Relaxed structures: In0.4375Ga0.5625As/Al0.625Ga0.375As0.6875Sb0.3125 on In0.25Al0.75As(001)

Each layer is strained to the substrate's lattice, and an alloy is one quasirandom cell.

Bulk Al0.625Ga0.375As0.6875Sb0.3125, strained in its (001) plane (10 Al, 11 As, 6 Ga and 5 Sb atoms), relaxed in r2SCAN+rVV10:
32
Lattice="8.1614 0 0 0 8.1614 0 0 0 11.6949" pbc="T T T"
Ga 8.139 -0.001 0.755
Al 4.095 0.111 0.823
Ga 4.082 3.987 0.828
Ga 8.159 4.08 0.782
As 2.035 0.031 2.194
As 6.123 0.032 2.201
As 2.041 4.051 2.192
As 6.12 4.052 2.196
Al 2.135 6.104 3.541
Al 6.032 6.119 3.523
Al 6.132 2.046 3.624
Al 2.029 2.059 3.639
As 4.094 2.058 5.029
As 8.148 2.074 5.023
As 4.098 6.096 5.027
Sb 8.152 6.096 5.046
Al 4.087 8.156 6.397
Al 0.002 0.125 6.468
Al 4.177 4.075 6.487
Ga 8.077 3.977 6.568
Sb 6.115 0.026 8.05
Sb 2.045 4.041 8.046
As 6.114 4.032 8.038
Sb 2.052 0.04 8.053
Ga 6.207 6.02 9.494
Al 6.113 2.133 9.616
Ga 1.936 6.114 9.584
Al 2.053 2.046 9.722
Sb 4.094 6.107 11.029
As 8.133 6.101 11.039
As 4.108 2.055 11.051
As 8.14 2.058 11.053

A superlattice of the two layers (15 Al, 42 As, 23 Ga, 10 In and 6 Sb atoms), relaxed in r2SCAN:
96
Lattice="8.1614 0 0 0 8.1614 0 0 0 35.268" pbc="T T T"
Ga 4.091 4.09 0.646
Ga 4.094 8.156 0.696
In 8.14 0.054 0.787
In 8.141 4.024 0.777
As 2.172 4.148 2.165
As 5.978 4.065 2.233
As 2.154 8.092 2.206
As 6 0.02 2.277
Ga 2.1 6.101 3.635
Ga 6.063 6.103 3.634
In 2.111 2.057 3.717
Ga 6.031 2.062 3.682
As 8.159 6.038 4.966
As 8.04 2.134 5.091
As 4.086 6.119 5.115
As 4.192 2.038 5.277
Ga 8.116 4.124 6.53
Ga 4.109 4.124 6.574
Ga 4.12 8.114 6.581
In 8.122 8.128 6.557
As 2.038 4.087 7.893
As 2.145 0 7.992
As 6.106 4.188 8.013
As 6.016 8.056 8.112
In 2.115 2.072 9.566
In 6.066 2.067 9.571
In 2.102 6.096 9.565
Ga 6.064 6.096 9.563
As 8.057 6.115 10.946
As 0.011 2.044 11.075
As 4.193 6.095 11.174
As 4.092 2.059 11.3
In 8.123 4.125 12.612
Ga 4.127 8.121 12.63
In 8.124 8.114 12.599
Ga 4.127 4.116 12.67
As 2.13 8.035 14.05
As 2.123 4.202 14.071
As 6.048 4.086 14.207
As 6.041 8.154 14.184
In 2.058 2.033 15.514
Ga 6.096 2.033 15.588
Ga 2.083 6.124 15.58
Ga 6.088 6.126 15.604
As 8.087 2.03 17.035
As 0.01 6.128 16.972
As 4.077 6.127 17.036
As 4.152 2.027 17.057
Al 4.085 0.005 18.435
Ga 4.095 4.068 18.404
Ga 8.15 4.094 18.402
Ga 8.155 8.145 18.429
As 2.053 0.015 19.846
As 6.108 0.001 19.834
As 2.055 4.063 19.794
As 6.11 4.081 19.818
Al 6.112 2.046 21.231
Al 2.134 6.092 21.191
Al 6.036 6.116 21.191
Al 2.05 2.067 21.258
As 8.145 2.077 22.63
As 4.098 2.06 22.676
As 4.094 6.091 22.687
Sb 8.158 6.095 22.706
Al 0.004 0.141 24.106
Al 4.176 4.072 24.148
Al 4.086 8.157 24.055
Ga 8.077 3.965 24.211
Sb 2.044 0.047 25.713
Sb 6.124 0.029 25.706
Sb 2.039 4.035 25.706
As 6.12 4.028 25.695
Ga 6.213 6.017 27.16
Ga 1.924 6.115 27.249
Al 6.12 2.134 27.282
Al 2.046 2.048 27.395
As 4.11 2.065 28.708
As 8.138 2.064 28.744
Sb 4.093 6.104 28.691
As 8.13 6.097 28.731
Ga 8.131 0.004 30.148
Al 4.101 0.119 30.169
Ga 4.079 3.985 30.201
Ga 8.159 4.079 30.197
As 2.061 0.039 31.548
As 6.095 0.046 31.587
As 2.065 4.048 31.606
As 6.093 4.043 31.604
Al 2.183 6.138 32.922
Al 5.981 6.13 32.91
Al 2.056 2.028 33.043
Al 6.106 2.039 33.06
Sb 8.152 6.124 34.313
As 0.004 2.035 34.381
As 4.077 2.028 34.51
As 4.095 6.137 34.484
